Relaxed structures from a DFT study of the reaction Te (adatom) + Ge (top layer) → Te (top layer) + Ge (adatom) (incorporation of an adatom) on clean Ge(001)-2×1

They can include metastable forms and reference structures, such as a clean host or a free molecule. Learned potentials proposed many of the starting structures, and made any amorphous part.

A slab (Ge112H32Te), relaxed in r2SCAN+rVV10 with the first 64 atoms held:
145
Lattice="16.001 0 0 0 16.001 0 0 0 25" pbc="T T F"
H 2 0.829 6
H 6 0.829 6
H 10.001 0.829 6
H 14.001 0.829 6
H 2 3.171 6
H 6 3.171 6
H 10.001 3.171 6
H 14.001 3.171 6
H 2 4.829 6
H 6 4.829 6
H 10.001 4.829 6
H 14.001 4.829 6
H 2 7.171 6
H 6 7.171 6
H 10.001 7.171 6
H 14.001 7.171 6
H 2 8.83 6
H 6 8.83 6
H 10.001 8.83 6
H 14.001 8.83 6
H 2 11.172 6
H 6 11.172 6
H 10.001 11.172 6
H 14.001 11.172 6
H 2 12.83 6
H 6 12.83 6
H 10.001 12.83 6
H 14.001 12.83 6
H 2 15.172 6
H 6 15.172 6
H 10.001 15.172 6
H 14.001 15.172 6
Ge 2 2 7
Ge 6 2 7
Ge 10.001 2 7
Ge 14.001 2 7
Ge 2 6 7
Ge 6 6 7
Ge 10.001 6 7
Ge 14.001 6 7
Ge 2 10.001 7
Ge 6 10.001 7
Ge 10.001 10.001 7
Ge 14.001 10.001 7
Ge 2 14.001 7
Ge 6 14.001 7
Ge 10.001 14.001 7
Ge 14.001 14.001 7
Ge 0 2 8.414
Ge 4 2 8.414
Ge 8.001 2 8.414
Ge 12.001 2 8.414
Ge 0 6 8.414
Ge 4 6 8.414
Ge 8.001 6 8.414
Ge 12.001 6 8.414
Ge 0 10.001 8.414
Ge 4 10.001 8.414
Ge 8.001 10.001 8.414
Ge 12.001 10.001 8.414
Ge 0 14.001 8.414
Ge 4 14.001 8.414
Ge 8.001 14.001 8.414
Ge 12.001 14.001 8.414
Ge 4.014 0 9.826
Ge 7.941 0 9.826
Ge 12.012 0 9.826
Ge 15.938 0 9.823
Ge 4.057 3.998 9.819
Ge 7.985 3.996 9.815
Ge 12.061 3.997 9.82
Ge 15.987 3.999 9.822
Ge 4.013 8 9.827
Ge 7.966 8.001 9.834
Ge 12.008 8 9.835
Ge 15.932 8.001 9.829
Ge 4.057 12.003 9.819
Ge 7.986 12.006 9.816
Ge 12.061 12.004 9.82
Ge 15.987 12.003 9.822
Ge 1.968 0.001 11.145
Ge 2.03 4.001 11.144
Ge 10.024 3.996 11.13
Ge 1.967 8.001 11.145
Ge 2.03 12.003 11.143
Ge 10.024 12.008 11.132
Ge 9.969 0.001 11.155
Ge 9.982 8.001 11.195
Ge 5.974 -0.001 11.331
Ge 13.972 0 11.329
Ge 6.028 3.987 11.314
Ge 14.031 3.998 11.323
Ge 5.987 7.999 11.319
Ge 13.966 8 11.343
Ge 6.027 12.012 11.314
Ge 14.031 12.003 11.323
Ge 2 2.002 12.532
Ge 10.01 2.009 12.531
Ge 1.997 6 12.535
Ge 10.036 5.964 12.543
Ge 1.998 10.003 12.532
Ge 10.036 10.038 12.543
Ge 2 14.001 12.535
Ge 10.01 13.995 12.534
Ge 6 2 12.793
Ge 14.004 2.001 12.787
Ge 5.975 5.99 12.764
Ge 13.995 5.983 12.794
Ge 5.974 10.009 12.765
Ge 13.995 10.016 12.796
Ge 6.001 13.999 12.791
Ge 14.004 14 12.786
Ge 8.093 1.849 14.125
Ge 0.088 1.87 14.128
Ge 3.913 2.13 14.127
Ge 11.921 2.133 14.132
Ge 11.913 5.832 14.133
Ge 3.909 5.867 14.13
Ge 8.068 5.957 14.089
Ge 0.083 6.125 14.126
Ge 0.084 9.871 14.125
Ge 8.068 10.041 14.089
Ge 3.907 10.133 14.128
Ge 11.912 10.169 14.133
Ge 3.915 13.871 14.129
Ge 11.924 13.868 14.134
Ge 0.088 14.126 14.129
Ge 8.093 14.148 14.126
Ge 3.015 -0.001 14.915
Ge 11.016 0 14.899
Ge 0.991 3.999 14.916
Ge 3.012 7.999 14.914
Ge 0.988 11.997 14.917
Ge 9.051 3.917 14.974
Ge 9.053 12.08 14.975
Ge 8.902 7.999 15.142
Ge 11.358 8 15.145
Ge 8.631 -0.001 15.742
Ge 3.381 3.997 15.745
Ge 0.62 7.998 15.738
Ge 3.38 12.003 15.745
Ge 0.625 15.999 15.741
Ge 11.435 3.988 15.789
Ge 11.437 12.012 15.79
Te 10.07 8.002 17.444

A slab (Ge112H32Te), relaxed in r2SCAN+rVV10 with the first 64 atoms held:
145
Lattice="16.001 0 0 0 16.001 0 0 0 25" pbc="T T F"
H 2 0.829 6
H 6 0.829 6
H 10.001 0.829 6
H 14.001 0.829 6
H 2 3.171 6
H 6 3.171 6
H 10.001 3.171 6
H 14.001 3.171 6
H 2 4.829 6
H 6 4.829 6
H 10.001 4.829 6
H 14.001 4.829 6
H 2 7.171 6
H 6 7.171 6
H 10.001 7.171 6
H 14.001 7.171 6
H 2 8.83 6
H 6 8.83 6
H 10.001 8.83 6
H 14.001 8.83 6
H 2 11.172 6
H 6 11.172 6
H 10.001 11.172 6
H 14.001 11.172 6
H 2 12.83 6
H 6 12.83 6
H 10.001 12.83 6
H 14.001 12.83 6
H 2 15.172 6
H 6 15.172 6
H 10.001 15.172 6
H 14.001 15.172 6
Ge 2 2 7
Ge 6 2 7
Ge 10.001 2 7
Ge 14.001 2 7
Ge 2 6 7
Ge 6 6 7
Ge 10.001 6 7
Ge 14.001 6 7
Ge 2 10.001 7
Ge 6 10.001 7
Ge 10.001 10.001 7
Ge 14.001 10.001 7
Ge 2 14.001 7
Ge 6 14.001 7
Ge 10.001 14.001 7
Ge 14.001 14.001 7
Ge 0 2 8.414
Ge 4 2 8.414
Ge 8.001 2 8.414
Ge 12.001 2 8.414
Ge 0 6 8.414
Ge 4 6 8.414
Ge 8.001 6 8.414
Ge 12.001 6 8.414
Ge 0 10.001 8.414
Ge 4 10.001 8.414
Ge 8.001 10.001 8.414
Ge 12.001 10.001 8.414
Ge 0 14.001 8.414
Ge 4 14.001 8.414
Ge 8.001 14.001 8.414
Ge 12.001 14.001 8.414
Ge 15.928 -0.001 9.825
Ge 4.058 4 9.825
Ge 7.983 4.009 9.836
Ge 12.042 4.009 9.842
Ge 15.98 3.999 9.823
Ge 4.008 7.994 9.815
Ge 7.946 7.997 9.815
Ge 12.049 7.982 9.801
Ge 15.947 7.998 9.822
Ge 4.055 12.01 9.811
Ge 7.991 12.006 9.822
Ge 12.086 12.016 9.805
Ge 15.995 12.003 9.823
Ge 4.017 15.996 9.836
Ge 7.939 15.998 9.839
Ge 11.985 15.994 9.848
Ge 2.023 3.996 11.143
Ge 1.973 8.003 11.148
Ge 10.008 7.975 11.089
Ge 2.036 12.001 11.146
Ge 10.06 12.075 11.106
Ge 1.96 15.998 11.143
Ge 10.01 4.025 11.196
Ge 9.942 15.966 11.211
Ge 6.025 3.989 11.339
Ge 14.022 3.988 11.332
Ge 5.968 7.988 11.304
Ge 13.984 7.995 11.328
Ge 6.013 12.036 11.302
Ge 14.041 12.01 11.322
Ge 13.958 15.991 11.333
Ge 5.977 15.977 11.355
Ge 10.104 10.013 12.338
Ge 1.991 1.998 12.533
Ge 1.987 5.997 12.529
Ge 2.021 10.002 12.54
Ge 1.988 14 12.538
Ge 9.989 2.008 12.559
Ge 9.95 6.067 12.608
Ge 5.953 10.015 12.696
Ge 9.933 13.966 12.65
Ge 5.987 1.987 12.804
Ge 13.988 1.989 12.797
Ge 5.961 6 12.79
Ge 14.007 5.989 12.789
Ge 14.021 10.004 12.769
Ge 6.026 13.982 12.85
Ge 13.972 13.996 12.801
Ge 8.155 10.047 13.722
Ge 0.077 1.863 14.13
Ge 3.897 2.122 14.133
Ge 11.899 2.076 14.142
Ge 11.925 5.819 14.149
Ge 3.886 5.869 14.129
Ge 0.086 6.128 14.132
Ge 0.096 9.878 14.117
Ge 3.936 10.139 14.144
Ge 11.911 10.162 14.051
Ge 3.904 13.864 14.128
Ge 0.068 14.126 14.125
Ge 8.066 1.811 14.153
Ge 8 6.05 14.216
Ge 11.906 13.808 14.175
Ge 8.07 13.964 14.301
Ge 0.978 3.992 14.916
Ge 3.019 8.012 14.913
Ge 11.166 8.006 14.877
Ge 0.986 12.005 14.917
Ge 10.996 15.936 14.919
Ge 3.001 15.989 14.917
Ge 8.99 3.92 14.969
Ge 8.701 8.237 15.251
Ge 8.875 11.753 15.313
Ge 3.367 3.996 15.747
Ge 0.624 8.01 15.737
Ge 0.611 15.992 15.741
Ge 11.386 3.953 15.757
Ge 11.393 11.915 15.791
Ge 3.378 12.007 15.756
Ge 8.631 15.952 15.771
Te 8.196 9.915 17.228

A slab (Ge112H32Te), relaxed in r2SCAN+rVV10 with the first 64 atoms held:
145
Lattice="16.001 0 0 0 16.001 0 0 0 25" pbc="T T F"
H 2 0.829 6
H 6 0.829 6
H 10.001 0.829 6
H 14.001 0.829 6
H 2 3.171 6
H 6 3.171 6
H 10.001 3.171 6
H 14.001 3.171 6
H 2 4.829 6
H 6 4.829 6
H 10.001 4.829 6
H 14.001 4.829 6
H 2 7.171 6
H 6 7.171 6
H 10.001 7.171 6
H 14.001 7.171 6
H 2 8.83 6
H 6 8.83 6
H 10.001 8.83 6
H 14.001 8.83 6
H 2 11.172 6
H 6 11.172 6
H 10.001 11.172 6
H 14.001 11.172 6
H 2 12.83 6
H 6 12.83 6
H 10.001 12.83 6
H 14.001 12.83 6
H 2 15.172 6
H 6 15.172 6
H 10.001 15.172 6
H 14.001 15.172 6
Ge 2 2 7
Ge 6 2 7
Ge 10.001 2 7
Ge 14.001 2 7
Ge 2 6 7
Ge 6 6 7
Ge 10.001 6 7
Ge 14.001 6 7
Ge 2 10.001 7
Ge 6 10.001 7
Ge 10.001 10.001 7
Ge 14.001 10.001 7
Ge 2 14.001 7
Ge 6 14.001 7
Ge 10.001 14.001 7
Ge 14.001 14.001 7
Ge 0 2 8.414
Ge 4 2 8.414
Ge 8.001 2 8.414
Ge 12.001 2 8.414
Ge 0 6 8.414
Ge 4 6 8.414
Ge 8.001 6 8.414
Ge 12.001 6 8.414
Ge 0 10.001 8.414
Ge 4 10.001 8.414
Ge 8.001 10.001 8.414
Ge 12.001 10.001 8.414
Ge 0 14.001 8.414
Ge 4 14.001 8.414
Ge 8.001 14.001 8.414
Ge 12.001 14.001 8.414
Ge 4.021 0.001 9.824
Ge 15.944 0 9.826
Ge 4.073 4.001 9.825
Ge 8.016 4.007 9.848
Ge 12.062 4.004 9.839
Ge 15.984 4.005 9.836
Ge 4.006 7.999 9.823
Ge 7.916 7.985 9.805
Ge 12.011 7.995 9.822
Ge 15.947 7.991 9.811
Ge 4.055 12.003 9.822
Ge 7.953 12.02 9.801
Ge 12.056 12.004 9.815
Ge 15.994 12.008 9.815
Ge 7.96 15.992 9.842
Ge 12.02 15.993 9.835
Ge 1.977 0.005 11.144
Ge 2.04 4.004 11.144
Ge 9.941 7.928 11.106
Ge 1.964 8 11.146
Ge 2.028 11.999 11.149
Ge 9.994 12.028 11.089
Ge 10.058 4.037 11.21
Ge 9.992 15.978 11.195
Ge 5.98 0.012 11.332
Ge 13.977 0.011 11.339
Ge 6.043 4.009 11.333
Ge 5.961 7.99 11.321
Ge 13.989 7.965 11.301
Ge 6.017 12.006 11.327
Ge 14.034 12.013 11.304
Ge 14.024 4.023 11.356
Ge 9.898 9.99 12.34
Ge 2.01 2.004 12.534
Ge 2.012 6.002 12.539
Ge 1.98 10 12.54
Ge 2.013 14.005 12.529
Ge 10.013 1.994 12.557
Ge 10.069 6.037 12.649
Ge 10.052 13.937 12.606
Ge 14.05 9.986 12.696
Ge 6.013 2.011 12.798
Ge 14.016 2.012 12.803
Ge 6.029 6.004 12.801
Ge 13.977 6.019 12.85
Ge 5.98 9.997 12.767
Ge 5.994 14.012 12.788
Ge 14.042 14 12.791
Ge 11.848 9.955 13.723
Ge 0.104 1.877 14.135
Ge 8.103 1.921 14.142
Ge 3.923 2.137 14.131
Ge 3.932 5.873 14.126
Ge 0.097 6.136 14.128
Ge 8.087 9.835 14.052
Ge 0.064 9.861 14.145
Ge 3.904 10.121 14.116
Ge 3.915 13.873 14.132
Ge 0.116 14.13 14.131
Ge 8.077 14.179 14.147
Ge 11.935 2.189 14.151
Ge 8.096 6.188 14.174
Ge 12.001 13.951 14.215
Ge 11.931 6.036 14.3
Ge 3.023 0.007 14.917
Ge 1 4.01 14.919
Ge 9.007 4.061 14.919
Ge 3.015 7.994 14.918
Ge 0.985 11.988 14.913
Ge 8.833 11.991 14.872
Ge 11.012 0.079 14.97
Ge 11.128 8.246 15.312
Ge 11.301 11.764 15.25
Ge 0.634 0.003 15.748
Ge 3.39 4.008 15.743
Ge 3.382 11.99 15.736
Ge 8.615 0.045 15.757
Ge 11.372 4.048 15.77
Ge 0.623 7.993 15.756
Ge 8.609 8.082 15.79
Te 11.8 10.089 17.228

A slab (Ge112H32Te), relaxed in r2SCAN+rVV10 with the first 64 atoms held:
145
Lattice="16.001 0 0 0 16.001 0 0 0 25" pbc="T T F"
H 2 0.829 6
H 6 0.829 6
H 10.001 0.829 6
H 14.001 0.829 6
H 2 3.171 6
H 6 3.171 6
H 10.001 3.171 6
H 14.001 3.171 6
H 2 4.829 6
H 6 4.829 6
H 10.001 4.829 6
H 14.001 4.829 6
H 2 7.171 6
H 6 7.171 6
H 10.001 7.171 6
H 14.001 7.171 6
H 2 8.83 6
H 6 8.83 6
H 10.001 8.83 6
H 14.001 8.83 6
H 2 11.172 6
H 6 11.172 6
H 10.001 11.172 6
H 14.001 11.172 6
H 2 12.83 6
H 6 12.83 6
H 10.001 12.83 6
H 14.001 12.83 6
H 2 15.172 6
H 6 15.172 6
H 10.001 15.172 6
H 14.001 15.172 6
Ge 2 2 7
Ge 6 2 7
Ge 10.001 2 7
Ge 14.001 2 7
Ge 2 6 7
Ge 6 6 7
Ge 10.001 6 7
Ge 14.001 6 7
Ge 2 10.001 7
Ge 6 10.001 7
Ge 10.001 10.001 7
Ge 14.001 10.001 7
Ge 2 14.001 7
Ge 6 14.001 7
Ge 10.001 14.001 7
Ge 14.001 14.001 7
Ge 0 2 8.414
Ge 4 2 8.414
Ge 8.001 2 8.414
Ge 12.001 2 8.414
Ge 0 6 8.414
Ge 4 6 8.414
Ge 8.001 6 8.414
Ge 12.001 6 8.414
Ge 0 10.001 8.414
Ge 4 10.001 8.414
Ge 8.001 10.001 8.414
Ge 12.001 10.001 8.414
Ge 0 14.001 8.414
Ge 4 14.001 8.414
Ge 8.001 14.001 8.414
Ge 12.001 14.001 8.414
Ge 4.017 0.004 9.837
Ge 7.939 0.004 9.839
Ge 11.985 0.006 9.848
Ge 15.928 0.001 9.825
Ge 4.054 3.991 9.811
Ge 7.99 3.995 9.821
Ge 12.085 3.984 9.805
Ge 15.995 3.999 9.823
Ge 4.008 8.007 9.816
Ge 7.945 8.004 9.815
Ge 12.049 8.019 9.8
Ge 15.947 8.003 9.822
Ge 4.058 12.001 9.825
Ge 7.982 11.992 9.836
Ge 12.042 11.991 9.843
Ge 15.98 12.003 9.824
Ge 1.96 0.004 11.144
Ge 10.059 3.926 11.104
Ge 2.036 4.002 11.146
Ge 1.973 7.999 11.149
Ge 10.008 8.024 11.088
Ge 2.023 12.008 11.144
Ge 9.943 0.034 11.211
Ge 10.01 11.977 11.198
Ge 13.958 0.011 11.333
Ge 6.012 3.964 11.302
Ge 14.041 3.991 11.322
Ge 5.968 8.013 11.304
Ge 13.984 8.007 11.327
Ge 6.024 12.011 11.339
Ge 14.022 12.014 11.332
Ge 5.977 0.023 11.356
Ge 10.104 5.986 12.337
Ge 1.988 2.003 12.537
Ge 2.02 6.001 12.543
Ge 1.987 10.006 12.526
Ge 1.991 14.005 12.537
Ge 9.932 2.035 12.648
Ge 9.949 9.931 12.608
Ge 9.988 13.994 12.561
Ge 5.953 5.986 12.695
Ge 13.972 2.006 12.803
Ge 14.019 5.998 12.767
Ge 5.959 10 12.792
Ge 14.008 10.013 12.79
Ge 5.987 14.012 12.803
Ge 13.987 14.014 12.796
Ge 6.024 2.019 12.851
Ge 8.156 5.952 13.721
Ge 11.909 5.842 14.048
Ge 0.069 1.873 14.126
Ge 3.902 2.137 14.127
Ge 3.939 5.862 14.147
Ge 0.094 6.121 14.118
Ge 0.088 9.872 14.131
Ge 3.883 10.132 14.129
Ge 3.899 13.879 14.136
Ge 11.899 13.929 14.143
Ge 0.075 14.136 14.132
Ge 11.904 2.196 14.174
Ge 7.999 9.947 14.216
Ge 11.925 10.186 14.15
Ge 8.065 14.188 14.153
Ge 8.069 2.035 14.3
Ge 3 0.011 14.919
Ge 10.995 0.069 14.921
Ge 0.985 3.994 14.919
Ge 3.017 7.989 14.913
Ge 11.166 7.999 14.876
Ge 0.977 12.008 14.917
Ge 8.988 12.077 14.971
Ge 8.87 4.245 15.313
Ge 8.699 7.76 15.251
Ge 0.61 0.007 15.743
Ge 0.622 7.989 15.737
Ge 3.367 12.005 15.749
Ge 8.629 0.047 15.771
Ge 3.378 3.994 15.757
Ge 11.391 4.091 15.791
Ge 11.385 12.052 15.755
Te 8.18 6.082 17.224

A slab (Ge112H32Te), relaxed in r2SCAN+rVV10 with the first 64 atoms held:
145
Lattice="16.001 0 0 0 16.001 0 0 0 25" pbc="T T F"
H 2 0.829 6
H 6 0.829 6
H 10.001 0.829 6
H 14.001 0.829 6
H 2 3.171 6
H 6 3.171 6
H 10.001 3.171 6
H 14.001 3.171 6
H 2 4.829 6
H 6 4.829 6
H 10.001 4.829 6
H 14.001 4.829 6
H 2 7.171 6
H 6 7.171 6
H 10.001 7.171 6
H 14.001 7.171 6
H 2 8.83 6
H 6 8.83 6
H 10.001 8.83 6
H 14.001 8.83 6
H 2 11.172 6
H 6 11.172 6
H 10.001 11.172 6
H 14.001 11.172 6
H 2 12.83 6
H 6 12.83 6
H 10.001 12.83 6
H 14.001 12.83 6
H 2 15.172 6
H 6 15.172 6
H 10.001 15.172 6
H 14.001 15.172 6
Ge 2 2 7
Ge 6 2 7
Ge 10.001 2 7
Ge 14.001 2 7
Ge 2 6 7
Ge 6 6 7
Ge 10.001 6 7
Ge 14.001 6 7
Ge 2 10.001 7
Ge 6 10.001 7
Ge 10.001 10.001 7
Ge 14.001 10.001 7
Ge 2 14.001 7
Ge 6 14.001 7
Ge 10.001 14.001 7
Ge 14.001 14.001 7
Ge 0 2 8.414
Ge 4 2 8.414
Ge 8.001 2 8.414
Ge 12.001 2 8.414
Ge 0 6 8.414
Ge 4 6 8.414
Ge 8.001 6 8.414
Ge 12.001 6 8.414
Ge 0 10.001 8.414
Ge 4 10.001 8.414
Ge 8.001 10.001 8.414
Ge 12.001 10.001 8.414
Ge 0 14.001 8.414
Ge 4 14.001 8.414
Ge 8.001 14.001 8.414
Ge 12.001 14.001 8.414
Ge 4.026 0.004 9.813
Ge 7.996 0.004 9.813
Ge 4.006 4 9.819
Ge 7.936 4 9.824
Ge 12.02 4 9.835
Ge 15.938 4 9.823
Ge 4.026 7.995 9.813
Ge 7.995 7.997 9.814
Ge 12.082 8.005 9.836
Ge 15.983 8.005 9.839
Ge 3.996 12.001 9.818
Ge 7.937 12.001 9.812
Ge 12.043 12.001 9.825
Ge 15.944 12.001 9.829
Ge 12.082 15.997 9.836
Ge 15.985 15.996 9.84
Ge 10.044 0.005 11.143
Ge 1.967 3.998 11.142
Ge 10.043 7.998 11.144
Ge 9.986 12.001 11.111
Ge 9.965 4.001 11.152
Ge 2.014 8.019 11.179
Ge 1.963 11.999 11.161
Ge 2.016 15.981 11.179
Ge 6.014 0.043 11.257
Ge 5.965 3.999 11.316
Ge 13.979 4 11.344
Ge 6.013 7.956 11.256
Ge 5.967 12 11.294
Ge 14.038 8.026 11.379
Ge 13.986 12.001 11.36
Ge 14.037 15.974 11.379
Ge 1.997 2.006 12.534
Ge 10.01 1.995 12.549
Ge 1.997 5.992 12.531
Ge 10.009 6.008 12.547
Ge 10.015 10.024 12.511
Ge 10.014 13.981 12.508
Ge 2.029 10.02 12.571
Ge 2.026 13.978 12.569
Ge 5.93 9.942 12.667
Ge 5.927 14.057 12.67
Ge 5.979 2.002 12.768
Ge 14.028 1.997 12.812
Ge 5.979 5.997 12.768
Ge 14.028 6.003 12.814
Ge 14.041 10.04 12.88
Ge 14.039 13.96 12.882
Ge 8.002 9.964 13.948
Ge 8.002 14.035 13.949
Ge 3.912 1.868 14.124
Ge 11.929 1.876 14.141
Ge 8.06 2.144 14.11
Ge 8.06 5.852 14.11
Ge 3.91 6.133 14.122
Ge 11.928 6.127 14.14
Ge 3.943 9.907 14.077
Ge 3.939 14.095 14.077
Ge 0.113 2.123 14.158
Ge 0.115 5.877 14.156
Ge 11.869 9.91 14.18
Ge 0.167 10.19 14.237
Ge 0.166 13.812 14.236
Ge 11.865 14.095 14.179
Ge 8.972 0.047 14.932
Ge 3.03 4 14.921
Ge 11.012 4.001 14.918
Ge 8.972 7.949 14.93
Ge 1.052 8.015 14.898
Ge 1.05 15.987 14.899
Ge 10.913 12.001 15.126
Ge 3.763 12.001 15.318
Ge 8.187 11.999 15.269
Ge 8.613 3.998 15.726
Ge 3.437 8.036 15.696
Ge 3.437 15.966 15.698
Ge 11.36 0.005 15.755
Ge 0.644 4 15.765
Ge 11.359 7.998 15.754
Ge 0.95 12.001 15.905
Te 6.037 12.009 16.892

A slab (Ge112H32Te), relaxed in r2SCAN+rVV10 with the first 64 atoms held:
145
Lattice="16.001 0 0 0 16.001 0 0 0 25" pbc="T T F"
H 2 0.829 6
H 6 0.829 6
H 10.001 0.829 6
H 14.001 0.829 6
H 2 3.171 6
H 6 3.171 6
H 10.001 3.171 6
H 14.001 3.171 6
H 2 4.829 6
H 6 4.829 6
H 10.001 4.829 6
H 14.001 4.829 6
H 2 7.171 6
H 6 7.171 6
H 10.001 7.171 6
H 14.001 7.171 6
H 2 8.83 6
H 6 8.83 6
H 10.001 8.83 6
H 14.001 8.83 6
H 2 11.172 6
H 6 11.172 6
H 10.001 11.172 6
H 14.001 11.172 6
H 2 12.83 6
H 6 12.83 6
H 10.001 12.83 6
H 14.001 12.83 6
H 2 15.172 6
H 6 15.172 6
H 10.001 15.172 6
H 14.001 15.172 6
Ge 2 2 7
Ge 6 2 7
Ge 10.001 2 7
Ge 14.001 2 7
Ge 2 6 7
Ge 6 6 7
Ge 10.001 6 7
Ge 14.001 6 7
Ge 2 10.001 7
Ge 6 10.001 7
Ge 10.001 10.001 7
Ge 14.001 10.001 7
Ge 2 14.001 7
Ge 6 14.001 7
Ge 10.001 14.001 7
Ge 14.001 14.001 7
Ge 0 2 8.414
Ge 4 2 8.414
Ge 8.001 2 8.414
Ge 12.001 2 8.414
Ge 0 6 8.414
Ge 4 6 8.414
Ge 8.001 6 8.414
Ge 12.001 6 8.414
Ge 0 10.001 8.414
Ge 4 10.001 8.414
Ge 8.001 10.001 8.414
Ge 12.001 10.001 8.414
Ge 0 14.001 8.414
Ge 4 14.001 8.414
Ge 8.001 14.001 8.414
Ge 12.001 14.001 8.414
Ge 4.065 0 9.824
Ge 7.995 0.001 9.819
Ge 12.064 0 9.823
Ge 15.982 0 9.835
Ge 4.005 3.996 9.813
Ge 7.974 3.996 9.813
Ge 12.016 4.005 9.84
Ge 15.919 4.005 9.836
Ge 4.063 8 9.812
Ge 8.004 8.001 9.818
Ge 12.058 8.001 9.829
Ge 15.959 8.001 9.825
Ge 4.005 12.004 9.814
Ge 7.975 12.006 9.813
Ge 12.018 11.996 9.839
Ge 15.92 11.997 9.836
Ge 10.033 0.002 11.142
Ge 1.957 3.996 11.143
Ge 2.015 8 11.111
Ge 1.957 12.003 11.143
Ge 2.036 0 11.152
Ge 9.985 4.021 11.18
Ge 10.038 8.002 11.161
Ge 9.986 11.982 11.179
Ge 6.036 0.001 11.317
Ge 14.023 0 11.344
Ge 5.987 3.957 11.257
Ge 6.034 8.001 11.295
Ge 5.987 12.046 11.256
Ge 13.965 4.026 11.379
Ge 14.016 8.001 11.36
Ge 13.964 11.975 11.378
Ge 1.991 2.006 12.549
Ge 10.004 1.994 12.535
Ge 1.987 6.021 12.508
Ge 1.986 9.978 12.51
Ge 1.991 13.994 12.547
Ge 10.004 14.009 12.531
Ge 9.974 6.024 12.57
Ge 9.972 9.98 12.572
Ge 6.073 5.944 12.671
Ge 6.071 10.059 12.668
Ge 6.021 1.998 12.768
Ge 13.974 2.003 12.812
Ge 6.022 14.004 12.769
Ge 13.974 13.998 12.814
Ge 13.964 6.04 12.881
Ge 13.962 9.961 12.879
Ge 3.998 5.967 13.949
Ge 3.998 10.036 13.948
Ge 3.941 1.856 14.11
Ge 0.071 2.124 14.14
Ge 8.088 2.133 14.124
Ge 8.061 5.907 14.078
Ge 8.057 10.094 14.078
Ge 0.073 13.874 14.14
Ge 8.091 13.868 14.122
Ge 3.941 14.149 14.11
Ge 11.888 1.877 14.158
Ge 0.135 5.905 14.179
Ge 11.836 6.188 14.236
Ge 11.835 9.812 14.237
Ge 0.132 10.091 14.179
Ge 11.886 14.124 14.156
Ge 0.988 -0.001 14.918
Ge 8.971 0 14.921
Ge 3.028 3.953 14.932
Ge 10.951 4.014 14.899
Ge 10.949 11.986 14.898
Ge 3.028 12.052 14.93
Ge 1.087 8 15.126
Ge 3.812 8.002 15.27
Ge 8.233 8 15.321
Ge 3.388 0.002 15.727
Ge 8.564 4.035 15.698
Ge 8.564 11.966 15.696
Ge 11.357 0 15.765
Ge 0.641 3.995 15.754
Ge 0.642 12.003 15.753
Ge 11.057 8 15.905
Te 5.962 7.993 16.893
